Relaxed structures from a DFT study of a regular Si-Si bond near the interface of SiO2 on Si(001) (model 3)

They can include metastable forms and reference structures, such as a clean host or a free molecule. Learned potentials proposed many of the starting structures, and made any amorphous part.

A periodic cell (6 H, 69 O and 133 Si atoms, charge +2), relaxed in HSE06:
208
Lattice="10.8886 0 0 0 10.8886 0 0.5359 0.1607 30.0152" pbc="T T T"
O 2.828 8.204 0.165
O 8.327 2.725 0.266
Si 4.418 4.124 0.641
Si 1.671 7.116 0.603
Si 3.949 9.325 0.623
Si 1.3 1.299 0.716
Si 7.265 1.577 0.778
Si 9.44 3.795 0.839
Si 7.472 7.395 0.784
Si 9.162 9.113 0.755
Si 2.837 5.433 1.846
Si 5.593 8.227 1.942
Si 2.844 0.045 1.962
Si 8.335 5.537 1.978
Si 0.109 8.222 1.972
Si 5.691 2.784 2.059
Si 8.321 10.862 2.098
Si 0.064 2.643 2.168
Si 4.238 1.4 3.317
Si 1.502 4.111 3.311
Si 4.236 6.783 3.255
Si 1.474 9.588 3.34
Si 6.993 4.183 3.397
Si 9.729 6.809 3.373
Si 6.855 9.587 3.399
Si 9.652 1.292 3.509
Si 2.869 8.174 4.621
Si 5.545 0.062 4.749
Si 2.868 2.759 4.67
Si 8.309 2.76 4.743
Si 0.178 5.453 4.724
Si 5.569 5.492 4.71
Si 8.292 8.19 4.672
Si 0.167 10.877 4.801
Si 4.214 4.115 6.049
Si 1.532 6.839 6.042
Si 4.19 9.539 6.043
Si 1.523 1.407 6.077
Si 6.928 1.416 6.084
Si 9.692 4.101 6.08
Si 6.941 6.849 6.06
Si 9.645 9.528 6.077
Si 0.151 2.747 7.442
Si 5.571 2.772 7.417
Si 2.87 5.479 7.414
Si 8.308 5.47 7.4
Si 0.142 8.179 7.394
Si 5.572 8.209 7.413
Si 2.86 10.909 7.416
Si 8.299 10.923 7.416
Si 9.672 6.835 8.746
Si 4.229 1.391 8.755
Si 9.658 1.387 8.79
Si 1.507 4.123 8.78
Si 6.938 4.124 8.767
Si 4.226 6.835 8.781
Si 1.486 9.547 8.758
Si 6.937 9.57 8.772
Si 5.591 0.061 10.12
Si 2.883 2.751 10.108
Si 8.286 2.766 10.13
Si 5.595 5.48 10.136
Si 11.028 5.503 10.108
Si 2.849 8.201 10.124
Si 8.292 8.172 10.097
Si 11.012 10.885 10.123
Si 1.513 1.373 11.426
Si 9.626 4.191 11.443
Si 4.242 9.567 11.447
Si 6.922 1.42 11.514
Si 4.234 4.111 11.481
Si 1.495 6.837 11.499
Si 6.95 6.839 11.504
Si 9.635 9.514 11.467
Si 11.044 2.817 12.659
Si 2.912 5.496 12.83
Si 5.594 8.227 12.822
Si 2.892 10.922 12.801
Si 8.266 10.868 12.802
Si 5.574 2.797 12.9
Si 8.285 5.491 12.907
Si 10.953 8.14 12.855
Si 9.661 1.469 13.945
Si 1.492 4.105 14.084
Si 1.577 9.431 14.097
Si 4.233 1.368 14.225
Si 4.276 6.865 14.194
Si 6.911 9.56 14.243
Si 6.919 4.157 14.307
Si 9.643 6.803 14.335
Si 0.434 0.28 15.064
Si 8.296 2.632 15.478
Si 2.773 2.714 15.468
Si 11.033 5.313 15.566
Si 2.821 8.104 15.556
Si 5.511 10.873 15.634
Si 5.599 5.604 15.681
Si 8.267 8.236 15.658
O 1.452 1.461 16.045
O 10.543 10.941 16.621
Si 9.938 3.609 16.805
Si 7.134 1.142 16.9
Si 3.942 4.386 16.894
Si 1.671 6.501 16.876
Si 3.964 9.61 16.899
Si 9.268 9.803 17.111
Si 11.105 1.63 17.238
Si 6.818 7.109 17.241
O 2.791 5.426 17.413
H 3.009 10.56 17.539
O 8.171 10.906 17.528
O 0.953 7.218 18.14
O 6.65 2.037 18.154
O 4.785 3.852 18.161
H 9.591 3.97 18.19
Si 5.316 8.526 18.421
O 9.903 9.012 18.354
O 0.538 1.258 18.726
O 7.364 4.491 18.824
Si 6.166 3.394 18.882
O 9.469 6.42 18.908
Si 10.543 7.637 18.999
Si 7.885 6.019 19.132
O 5.952 9.79 19.253
O 4.697 7.497 19.534
Si 10.983 1.165 20.306
O 5.787 3.101 20.393
O 9.373 1.058 20.498
O 11.024 8.041 20.474
O 7.693 6.272 20.721
O 4.688 0.751 20.792
Si 5.652 10.352 20.758
O 0.744 10.666 20.813
O 0.64 2.523 20.915
O 3.232 2.877 21.072
Si 4.528 7.626 21.16
Si 4.708 2.293 21.29
O 7.068 10.8 21.354
O 1.596 4.894 21.516
O 3.015 7.202 21.516
O 4.9 9.157 21.55
Si 10.951 9.336 21.46
Si 8.614 0.167 21.653
Si 1.807 3.288 21.73
O 9.376 9.631 21.688
O 5.514 6.646 21.956
Si 7 6.074 22.192
Si 2.352 6.019 22.404
O 6.973 4.517 22.633
O 5.241 2.474 22.797
O 0.82 9.061 22.834
O 8.766 0.92 23.053
O 1.633 2.771 23.234
O 3.529 5.213 23.156
O 7.706 6.929 23.363
O 1.392 6.632 23.533
Si 6.23 3.461 23.628
H 2.053 3.224 23.973
Si 0.672 7.986 24.034
O 10.019 7.658 24.247
O 7.261 2.536 24.441
Si 8.137 1.181 24.517
O 5.37 4.308 24.698
Si 3.967 5.094 24.702
Si 8.574 7.176 24.715
O 7.229 10.785 24.935
O 4.113 6.555 25.347
O 2.777 4.208 25.359
O 1.308 8.57 25.37
O 9.379 1.423 25.512
O 8.694 5.778 25.53
O 7.971 8.347 25.66
O 5.465 8.824 25.745
H 2.82 10.549 25.822
Si 6.912 9.544 25.939
O 0.786 2.699 26.2
Si 4.578 7.652 26.446
Si 2.154 9.412 26.464
Si 10.184 2.225 26.656
Si 2.064 3.564 26.662
O 9.36 3.585 26.99
Si 8.981 5.164 27.002
O 3.27 8.378 27.062
O 3.152 2.61 27.366
O 5.321 4.152 27.447
O 6.957 10.179 27.434
O 1.67 4.777 27.638
O 5.435 6.831 27.557
O 1.148 9.967 27.602
O 10.214 6.007 27.663
O 5.41 1.449 27.76
O 10.367 1.172 27.877
O 7.635 5.353 27.867
Si 4.603 2.817 28.037
Si 6.051 5.443 28.125
Si 6.181 0.227 28.501
Si 0.592 5.536 28.563
Si 11.044 10.766 28.592
O 9.941 9.736 29.196
O 1.375 6.741 29.303
O 5.123 10.191 29.308
H 7.73 7.307 29.368
O 7.233 0.917 29.506
O 4.436 3.115 29.622
O 10.904 4.479 29.629
H 2.378 2.383 29.735
O 5.786 5.363 29.729
O 0.943 0.358 29.916

A periodic cell (12 H, 138 O and 266 Si atoms, charge +2), relaxed in HSE06:
416
Lattice="10.8886 10.8886 0 -10.8886 10.8886 0 0.5359 0.1607 30.0152" pbc="T T T"
O -8.07 8.194 0.174
O 2.826 8.192 0.173
O -2.561 2.708 0.276
O -2.565 13.599 0.271
Si 1.67 7.105 0.621
Si -6.951 9.315 0.642
Si 3.949 9.311 0.635
Si 4.413 14.999 0.637
Si 1.665 17.989 0.612
Si -9.594 12.172 0.729
Si 1.298 12.169 0.719
Si -6.475 15.007 0.65
Si -3.423 7.379 0.796
Si -1.733 9.105 0.762
Si -3.628 12.452 0.789
Si 7.259 12.451 0.783
Si -1.449 14.669 0.843
Si -3.423 18.267 0.795
Si -1.733 19.992 0.762
Si -1.45 3.778 0.856
Si 2.836 5.423 1.867
Si 2.836 16.308 1.854
Si -2.56 5.52 1.996
Si -5.302 8.213 1.957
Si 0.102 8.214 1.985
Si 5.589 8.211 1.958
Si -8.057 10.918 1.988
Si 2.842 10.92 1.973
Si -2.558 16.407 1.99
Si 0.099 19.095 1.982
Si 8.312 10.846 2.108
Si -2.57 10.85 2.112
Si -5.205 13.658 2.069
Si 5.68 13.655 2.061
Si 0.061 2.624 2.188
Si 0.065 13.517 2.171
Si 1.501 4.096 3.328
Si -6.66 6.767 3.267
Si 4.234 6.772 3.274
Si -6.656 12.277 3.333
Si 4.233 12.274 3.328
Si 1.501 14.983 3.318
Si -3.91 4.164 3.405
Si -1.162 6.796 3.385
Si -9.429 9.567 3.356
Si -4.037 9.575 3.412
Si 1.47 9.578 3.351
Si 6.849 9.572 3.414
Si -3.903 15.057 3.408
Si -1.165 17.679 3.385
Si -1.236 12.171 3.518
Si 9.641 12.161 3.523
Si -8.03 8.153 4.64
Si 2.865 8.166 4.641
Si 0.175 5.442 4.74
Si -5.33 5.472 4.726
Si -2.598 8.178 4.69
Si -8.023 13.635 4.696
Si 2.861 13.63 4.687
Si 0.174 16.322 4.738
Si -5.319 16.369 4.73
Si -2.602 19.06 4.691
Si -2.594 2.741 4.758
Si -10.74 10.85 4.819
Si -5.346 10.938 4.766
Si 0.166 10.867 4.815
Si 5.538 10.936 4.765
Si -2.582 13.636 4.758
Si -1.205 4.085 6.086
Si -3.955 6.83 6.068
Si 1.53 6.829 6.059
Si -6.704 9.522 6.051
Si -1.242 9.517 6.094
Si 4.185 9.53 6.065
Si -9.38 12.271 6.082
Si -3.959 12.291 6.101
Si 1.519 12.28 6.099
Si 6.916 12.286 6.106
Si -6.669 14.996 6.071
Si -1.196 14.971 6.101
Si 4.206 14.983 6.068
Si -3.949 17.723 6.086
Si 1.526 17.702 6.063
Si -1.256 20.387 6.107
Si 0.142 2.727 7.448
Si -2.59 5.451 7.411
Si 2.875 5.477 7.437
Si -5.324 8.189 7.424
Si 0.144 8.171 7.418
Si 5.569 8.2 7.439
Si -8.042 10.889 7.422
Si -2.583 10.914 7.438
Si 2.854 10.897 7.448
Si 8.283 10.901 7.443
Si 5.555 13.637 7.445
Si -5.307 13.653 7.44
Si -2.578 16.342 7.428
Si 2.86 16.339 7.443
Si 0.131 19.032 7.426
Si 0.149 13.618 7.473
Si -1.224 6.818 8.748
Si -6.671 12.268 8.745
Si 1.506 4.102 8.773
Si 4.226 6.838 8.816
Si 1.481 9.54 8.795
Si -3.956 9.553 8.772
Si 6.917 9.561 8.815
Si -1.224 12.258 8.827
Si 4.213 12.267 8.799
Si 9.646 12.262 8.8
Si -3.932 14.995 8.803
Si 1.504 14.985 8.823
Si 6.928 14.995 8.779
Si -1.214 17.683 8.797
Si 4.222 17.701 8.795
Si 1.478 20.413 8.768
Si 0.139 5.474 10.095
Si -2.599 8.158 10.102
Si -5.31 10.944 10.102
Si -7.999 13.636 10.11
Si 8.264 13.628 10.148
Si -2.597 19.049 10.123
Si 2.837 19.062 10.135
Si 0.126 21.769 10.128
Si 2.851 8.206 10.172
Si 0.127 10.874 10.178
Si 5.56 10.934 10.181
Si -2.58 13.643 10.184
Si 2.864 13.612 10.173
Si 0.137 16.339 10.181
Si 5.585 16.343 10.158
Si -5.281 16.364 10.159
Si -1.266 4.165 11.427
Si -6.653 9.557 11.418
Si -9.365 12.258 11.425
Si -3.941 6.821 11.5
Si 1.487 6.798 11.486
Si 6.964 6.826 11.535
Si -1.265 9.484 11.488
Si 9.637 9.522 11.474
Si 4.196 9.591 11.547
Si 1.507 12.236 11.519
Si -3.983 12.282 11.505
Si -6.639 14.984 11.492
Si 4.228 14.985 11.522
Si 1.507 17.697 11.537
Si 6.89 12.312 11.56
Si -1.215 14.999 11.564
Si 0.156 2.805 12.658
Si 2.919 5.481 12.829
Si 0.059 8.072 12.843
Si -5.314 8.223 12.793
Si 5.594 8.22 12.844
Si -2.668 10.841 12.794
Si -7.966 10.931 12.784
Si 8.261 10.868 12.818
Si -2.602 5.454 12.887
Si 0.165 13.599 12.86
Si -5.284 13.685 12.914
Si 2.899 16.344 12.896
Si -2.573 16.377 12.944
Si 0.079 19.049 12.853
Si 2.827 10.911 12.96
Si 5.525 13.664 12.981
Si 9.649 12.366 13.956
Si 1.502 4.088 14.079
Si -1.284 12.192 14.057
Si 1.597 20.354 14.07
Si 4.268 6.859 14.202
Si 1.423 9.406 14.151
Si -3.997 9.514 14.227
Si -6.613 12.238 14.225
Si 1.547 14.95 14.228
Si 4.28 17.782 14.189
Si -1.265 6.752 14.318
Si 6.898 9.57 14.262
Si -3.923 15.029 14.336
Si 6.911 15.07 14.312
Si -1.213 17.732 14.343
Si 4.149 12.315 14.381
Si 0.434 0.288 15.055
Si 2.798 2.694 15.444
Si -0.006 10.75 15.39
Si 2.782 8.088 15.535
Si -2.507 13.547 15.518
Si 8.286 13.538 15.481
Si 2.854 19.076 15.545
Si 0.162 5.295 15.566
Si -2.649 8.174 15.634
Si -5.295 10.896 15.648
Si 0.192 16.288 15.579
Si 5.614 5.595 15.665
Si -5.154 5.775 15.672
Si 8.27 8.253 15.665
Si 5.495 10.876 15.659
Si 3.011 13.883 15.787
O 1.464 1.448 16.041
O 1.036 11.79 16.107
O 10.553 10.93 16.615
Si -0.934 3.597 16.8
Si -0.805 14.551 16.776
Si 3.989 4.337 16.865
Si 1.721 6.453 16.882
Si 3.942 9.581 16.89
Si -6.861 9.658 16.897
Si -1.489 9.732 16.883
Si -3.613 12.024 16.911
Si 7.115 12.053 16.899
Si 4.154 15.571 16.895
Si 1.723 17.496 16.872
Si 9.251 9.829 17.125
Si 0.226 1.62 17.228
Si 6.833 7.093 17.232
Si -4.001 7.147 17.27
Si 0.789 12.909 17.253
O 2.302 13.507 17.268
O 2.834 5.358 17.41
O -2.556 10.871 17.405
O 2.947 16.562 17.421
O 8.184 10.961 17.546
H 3.014 10.521 17.574
H -7.801 10.606 17.564
O 6.612 12.989 18.118
O -6.026 14.633 18.088
H -1.245 14.946 18.126
O 0.96 18.192 18.132
H -1.255 3.959 18.189
O 1.036 7.129 18.183
O -0.895 8.952 18.193
O -4.125 12.841 18.224
O 4.925 15.015 18.212
Si 5.32 8.512 18.392
Si -5.522 8.552 18.421
O -1.016 19.937 18.385
O 0.255 12.128 18.559
O 0.545 1.242 18.719
O -3.487 15.356 18.817
O -3.39 4.475 18.901
O -1.36 6.41 18.931
Si -0.293 7.642 18.94
Si -4.655 14.224 18.862
Si 6.223 14.355 18.891
O -1.405 17.339 18.931
Si -0.342 18.564 18.999
Si -2.939 6.031 19.149
Si -2.981 16.89 19.114
O 5.95 9.785 19.228
O -4.905 9.82 19.27
O -6.148 7.532 19.544
O 4.725 7.485 19.528
Si 0.008 12.108 20.155
Si 0.1 1.184 20.295
O 0.139 8.099 20.422
O -5.093 14 20.377
O 5.815 13.989 20.385
O -1.576 12.05 20.532
O 9.381 11.967 20.499
O 0.145 18.963 20.48
O -3.174 6.315 20.736
Si 5.657 10.355 20.727
O 0.679 10.739 20.715
O 0.664 13.458 20.709
O -3.202 17.141 20.708
Si -5.245 10.391 20.758
O -10.135 10.7 20.839
O 4.696 11.643 20.782
O -6.235 11.664 20.769
O 0.641 2.556 20.884
O -7.657 13.819 21.045
Si 4.545 7.629 21.144
O 3.248 13.779 21.057
Si -6.34 7.66 21.16
O 7.076 10.803 21.325
Si -6.189 13.207 21.258
Si 4.72 13.191 21.261
Si 0.03 9.406 21.374
O -3.862 10.875 21.402
O 1.612 15.807 21.435
O 1.576 4.93 21.504
O 3.026 7.225 21.498
O 4.921 9.159 21.537
O 3.035 18.114 21.507
Si 0.071 20.251 21.466
O -5.995 9.196 21.558
O -1.55 9.674 21.617
Si -2.299 11.107 21.649
Si 8.613 11.073 21.643
Si 1.781 14.188 21.61
Si 1.802 3.324 21.7
O 9.387 9.657 21.706
O 5.512 6.645 21.963
O -5.358 6.694 21.985
Si -3.872 6.107 22.195
Si -3.889 16.954 22.176
Si 2.332 6.062 22.383
Si 2.352 16.915 22.353
O -3.92 4.549 22.643
O -3.919 15.402 22.637
O 0.776 9.141 22.766
O -5.676 13.379 22.777
O 5.247 13.371 22.777
O 0.822 19.968 22.846
O 8.737 11.831 23.047
O -2.122 11.789 23.088
O 1.513 13.676 23.11
O 3.513 16.105 23.129
O 1.628 2.796 23.204
O 3.489 5.245 23.159
O -3.178 17.808 23.349
O -3.15 6.945 23.373
O 1.365 6.708 23.486
O 1.372 17.514 23.479
Si -4.681 14.349 23.616
Si 6.217 14.367 23.614
H 2.048 3.245 23.943
H 1.946 14.095 23.858
Si 0.669 8.079 23.977
Si 0.672 18.863 24.015
O -0.871 18.545 24.244
O -0.859 7.749 24.282
O -3.666 13.414 24.44
O 7.243 13.445 24.446
Si -2.782 12.063 24.529
Si 8.113 12.087 24.511
Si 3.945 5.105 24.693
Si -2.292 7.207 24.723
O -5.544 15.202 24.683
O 5.34 15.198 24.686
Si 3.935 15.978 24.675
Si -2.32 18.067 24.701
O 7.208 10.799 24.936
O -3.695 10.782 24.954
O 1.365 8.676 25.282
O 2.742 15.089 25.326
O 4.077 17.433 25.343
O 2.761 4.215 25.358
O 4.099 6.557 25.354
O 1.314 19.414 25.366
O -2.144 5.803 25.529
O -1.559 12.312 25.548
O 9.358 12.32 25.51
O -2.2 16.678 25.534
O 7.96 8.356 25.638
O -2.932 8.346 25.684
O -5.442 8.807 25.749
O 5.453 8.826 25.752
H -8.089 10.526 25.814
Si 6.9 9.549 25.932
H 2.864 10.613 25.902
Si -4.001 9.535 25.951
O 0.78 2.686 26.194
O 0.764 13.572 26.187
Si -6.332 7.633 26.443
Si 4.561 7.656 26.45
Si -8.751 9.387 26.459
Si 2.162 9.451 26.454
Si 2.043 14.447 26.635
Si -0.714 2.222 26.651
Si 2.054 3.559 26.656
Si -0.725 13.113 26.666
O -1.521 3.593 26.989
Si -1.898 5.173 27
O -1.532 14.485 27.001
Si -1.917 16.063 27.006
O -7.631 8.366 27.072
O 3.249 8.384 27.055
O 3.14 13.503 27.343
O -3.961 10.164 27.45
O 6.951 10.177 27.431
O -7.742 13.497 27.359
O -5.574 15.039 27.448
O 5.328 15.017 27.439
O 1.653 4.762 27.641
O -5.476 6.807 27.551
O 5.413 6.832 27.566
O 1.115 9.96 27.58
O 1.644 15.656 27.616
O 1.123 20.837 27.588
O -0.679 6.008 27.695
O -0.688 16.905 27.677
O -3.26 5.356 27.841
O -5.489 12.336 27.773
O 5.382 12.318 27.767
O -0.528 12.067 27.893
O 10.357 12.053 27.869
O -3.269 16.251 27.864
Si -6.296 13.707 28.04
Si 4.586 13.697 28.029
Si -4.851 16.333 28.129
Si 6.047 16.314 28.115
Si -4.725 11.11 28.517
Si 6.172 11.106 28.505
Si 0.59 5.522 28.583
Si 0.144 10.76 28.592
Si 11.034 10.758 28.588
Si 0.583 16.415 28.563
O -0.958 9.732 29.201
O 9.933 9.733 29.203
O 1.385 6.72 29.317
O -5.786 10.194 29.328
O 5.126 10.171 29.316
O 1.382 17.608 29.304
H -3.17 7.288 29.382
H -3.171 18.182 29.381
O -3.664 11.798 29.514
O 7.225 11.807 29.501
O 0.016 4.462 29.646
O -6.468 14.01 29.622
O 4.412 14.005 29.611
O 0.007 15.355 29.625
H 2.372 13.252 29.734
O -5.111 16.246 29.732
O 5.79 16.229 29.719
H 2.384 2.375 29.761
O -9.94 11.242 29.9
O 0.951 11.224 29.91
